Relaxed surfaces of Al3O6Pt7 (P-3m1)

Miller indices refer to the conventional cell with roughly a = 2.8 Å, c = 27.2 Å. A slab's termination, or an adsorbate's site, needn't be the most stable one. Unless it was free, the lattice is the bulk crystal's, which may come from another functional.

A (0001) slab (Al3O6Pt7, net moment 1 μB), relaxed in r2SCAN with the first 10 atoms held:
16
Lattice="2.8056 0 0 -1.4028 2.4298 0 0 0 39.3413" pbc="T T F"
O 1.403 0.81 13.114
Al 0 0 14.078
O 0 1.62 15.042
Pt 0 1.62 17.09
O 0 1.62 19.118
Al 0 0 20.106
O 1.403 0.81 21.047
Pt 1.403 0.81 23.19
Pt 0 1.62 25.458
Pt 0 0 27.711
O 0 1.62 7.138
Al 0 0 7.882
O 1.403 0.81 9.076
Pt 1.403 0.81 11.017
Pt 1.403 0.81 29.956
Pt 0 1.62 32.234
